Relaxed crystal structures

GdFeF6 (R-3), relaxed in r2SCAN+U:
{"group": "R-3", "cell": {"a": 5.516, "c": 14.511}, "sites": [["Gd", "3a", 0, 0, 0], ["Fe", "3b", 0, 0, 0.5], ["F", "18f", 0.0262, 0.4085, 0.2442]]}

ZnSnF6 (R-3), relaxed in r2SCAN+U:
{"group": "R-3", "cell": {"a": 5.138, "c": 13.937}, "sites": [["Zn", "3a", 0, 0, 0], ["Sn", "3b", 0, 0, 0.5], ["F", "18f", 0.0037, 0.3732, 0.2488]]}

CuFeF6 (R-3), relaxed in r2SCAN+U:
{"group": "R-3", "cell": {"a": 4.998, "c": 13.205}, "sites": [["Cu", "3a", 0, 0, 0], ["Fe", "3b", 0, 0, 0.5], ["F", "18f", -0.0036, 0.3838, 0.2506]]}

CuFeF6 (R-3), relaxed in r2SCANh:
{"group": "R-3", "cell": {"a": 5.032, "c": 13.113}, "sites": [["Cu", "3a", 0, 0, 0], ["Fe", "3b", 0, 0, 0.5], ["F", "18f", -0.0036, 0.3945, 0.2507]]}

MgFeF6 (P-1), relaxed in r2SCAN+U:
{"group": "P-1", "cell": {"a": 4.94, "b": 4.983, "c": 5.224, "alpha": 63.49, "beta": 62.38, "gamma": 61.62}, "sites": [["Mg", "1a", 0, 0, 0], ["Fe", "1h", 0.5, 0.5, 0.5], ["F", "2i", 0.1474, 0.3827, 0.7374], ["F", "2i", 0.2538, 0.862, 0.2519], ["F", "2i", 0.389, 0.7342, 0.7357]]}

CdFeF6 (P-1), relaxed in r2SCAN+U:
{"group": "P-1", "cell": {"a": 4.984, "b": 5.138, "c": 5.492, "alpha": 65, "beta": 63.74, "gamma": 62.27}, "sites": [["Cd", "1a", 0, 0, 0], ["Fe", "1h", 0.5, 0.5, 0.5], ["F", "2i", 0.1356, 0.425, 0.7238], ["F", "2i", 0.2746, 0.8696, 0.2658], ["F", "2i", 0.4328, 0.716, 0.7201]]}
